Relaxed structures: F-43m InP(110) on Imma Zn2SnO4(010) [spinel (110)]

2 cells of InP(110) on 1 of Zn2SnO4(010), with [001] along [100]; the film is strained by +4.0% and +1.7% in the plane and −1.6% along its normal. The learned potential PET-MAD placed the film on the substrate, for up to three pairs of terminations. DFT then relaxed up to 6 Å on each side of the interface, with the rest of the substrate held and the rest of the film rigid, and the same atoms of each slab alone.

The strained slab of F-43m InP(110) alone (22 In and 22 P atoms), relaxed in r2SCAN+rVV10:
44
Lattice="5.9844 0 0 0 8.6596 0 0 0 34.56" pbc="T T F"
P 2.515 0.061 6.85
P 2.515 4.39 6.85
In 3.701 2.226 7.489
In 3.7 6.555 7.489
In 1.122 0.06 9.007
In 1.122 4.39 9.007
P 5.668 2.225 9.091
P 5.668 6.555 9.091
P 2.649 0.059 11.115
P 2.649 4.389 11.115
In 4.107 2.224 11.158
In 4.106 6.554 11.158
In 1.131 0.058 13.183
P 5.668 2.222 13.182
In 1.131 4.387 13.183
P 5.668 6.552 13.182
P 2.675 0.058 15.231
In 4.123 2.223 15.232
P 2.675 4.387 15.231
In 4.123 6.552 15.232
In 1.131 0.058 17.28
P 5.668 2.222 17.279
In 1.131 4.387 17.28
P 5.668 6.552 17.279
P 2.675 0.058 19.328
In 4.123 2.223 19.329
P 2.675 4.387 19.328
In 4.123 6.552 19.329
In 1.131 0.058 21.377
P 5.668 2.222 21.376
In 1.131 4.387 21.377
P 5.668 6.552 21.376
P 2.649 0.061 23.445
In 4.107 2.227 23.392
P 2.649 4.391 23.445
In 4.107 6.557 23.392
In 1.113 0.062 25.537
P 5.67 2.227 25.465
In 1.113 4.392 25.537
P 5.67 6.556 25.465
In 3.71 2.229 27.069
In 3.71 6.559 27.069
P 2.519 0.062 27.695
P 2.519 4.392 27.695

The interface (22 In, 64 O, 22 P, 16 Sn and 32 Zn atoms), relaxed in r2SCAN+rVV10:
156
Lattice="5.9844 0 0 0 8.6596 0 0 0 60.48" pbc="T T F"
O 0.005 2.157 7.219
O 2.995 2.173 7.214
O 2.994 6.004 7.309
O 0.005 6.984 7.312
Sn 0.003 0.271 7.456
Sn 2.993 4.059 7.455
Zn 1.502 6.497 8.695
Zn 4.493 6.492 8.693
O 1.439 0.024 8.932
O 4.549 0.022 8.929
Zn 2.995 1.258 8.948
O 1.557 4.306 8.93
O 4.429 4.306 8.931
Zn 0.001 3.07 8.951
O 2.991 6.412 10.247
O 5.983 6.577 10.247
Sn 2.993 4.396 10.471
Sn 0 8.593 10.47
O 0 1.984 10.586
O 2.993 2.345 10.583
Zn 1.499 2.163 12.001
Zn 4.491 2.166 12.002
O 1.59 4.351 12.011
O 4.395 4.352 12.012
Zn 0.001 5.582 11.97
Zn 2.993 7.408 11.971
O 1.402 8.638 12.011
O 4.583 8.639 12.011
O 0 2.038 13.454
O 2.992 2.292 13.454
Sn 0 0 13.559
Sn 2.992 4.33 13.559
O 2.992 6.368 13.665
O 0 6.622 13.665
Zn 2.992 1.222 15.118
Zn 0 3.108 15.118
O 1.593 4.335 15.118
O 4.391 4.335 15.118
Zn 1.496 6.495 15.118
Zn 4.488 6.495 15.118
O 1.399 8.654 15.118
O 4.585 8.654 15.118
O 2.992 6.368 16.572
O 0 6.622 16.572
Sn 0 0 16.677
Sn 2.992 4.33 16.677
O 0 2.038 16.783
O 2.992 2.292 16.783
O 1.399 0.006 18.236
O 4.585 0.006 18.236
Zn 1.496 2.165 18.236
Zn 4.488 2.165 18.236
O 1.593 4.324 18.236
O 4.391 4.324 18.236
Zn 0 5.552 18.236
Zn 2.992 7.438 18.236
O 0 2.038 19.69
O 2.992 2.292 19.69
Sn 0 0 19.795
Sn 2.992 4.33 19.795
O 2.992 6.368 19.901
O 0 6.622 19.901
Zn 2.992 1.222 21.354
Zn 0 3.108 21.354
O 1.593 4.335 21.354
O 4.391 4.335 21.354
Zn 1.496 6.495 21.354
Zn 4.488 6.495 21.354
O 1.399 8.654 21.354
O 4.585 8.654 21.354
O 2.992 6.368 22.808
O 0 6.622 22.808
Sn 0 0 22.913
Sn 2.992 4.33 22.913
O 0 2.038 23.019
O 2.992 2.292 23.019
O 1.399 0.006 24.472
O 4.585 0.006 24.472
Zn 1.496 2.165 24.472
Zn 4.488 2.165 24.472
O 1.593 4.324 24.472
O 4.391 4.324 24.472
Zn 0 5.552 24.472
Zn 2.992 7.438 24.472
O 0.001 2.044 25.909
O 2.99 2.291 25.923
Sn 0.003 0.014 26.038
Sn 2.988 4.323 26.038
O 2.983 6.362 26.113
O 0.004 6.632 26.11
Zn 5.973 3.17 27.521
Zn 1.485 6.482 27.532
Zn 4.494 6.484 27.514
Zn 2.998 1.218 27.561
O 1.611 4.347 27.616
O 4.375 4.36 27.578
O 1.398 8.644 27.609
O 4.582 8.637 27.581
O 2.98 6.372 28.979
O 0.001 6.635 28.98
O 5.982 2.035 29.121
O 2.999 2.28 29.243
Sn 3 4.349 29.228
Sn 5.975 8.65 29.197
Zn 3.083 7.847 30.112
Zn 1.43 2.228 30.444
Zn 5.84 5.449 30.484
O 4.567 0.17 30.618
Zn 4.587 2.22 30.624
O 4.417 4.196 30.595
O 1.518 0.158 30.652
O 1.529 4.237 30.694
P 5.931 2.196 32.686
P 5.914 6.403 32.65
In 1.093 8.606 32.789
In 1.356 4.329 32.891
P 2.958 8.595 34.589
In 4.407 2.073 34.713
P 3.041 4.255 34.742
In 4.397 6.437 34.665
P 5.981 2.087 36.736
In 1.409 4.274 36.733
P 5.963 6.448 36.713
In 1.457 8.591 36.696
In 4.427 2.102 38.767
P 2.98 4.267 38.766
In 4.427 6.432 38.767
P 2.98 8.597 38.766
P 5.972 2.102 40.815
In 1.435 4.267 40.816
P 5.972 6.432 40.815
In 1.435 8.597 40.816
In 4.427 2.102 42.864
P 2.98 4.267 42.863
In 4.427 6.432 42.864
P 2.98 8.597 42.863
P 5.972 2.102 44.911
In 1.435 4.267 44.912
P 5.972 6.432 44.911
In 1.435 8.597 44.912
In 4.427 2.102 46.961
P 2.98 4.267 46.96
In 4.427 6.432 46.961
P 2.98 8.597 46.96
P 5.945 2.106 49.029
In 1.419 4.271 48.976
P 5.945 6.435 49.029
In 1.419 8.601 48.976
P 2.982 4.271 51.049
P 2.982 8.601 51.049
In 4.41 2.107 51.121
In 4.41 6.437 51.121
In 1.022 4.274 52.652
In 1.022 8.603 52.652
P 5.816 2.106 53.279
P 5.816 6.436 53.279
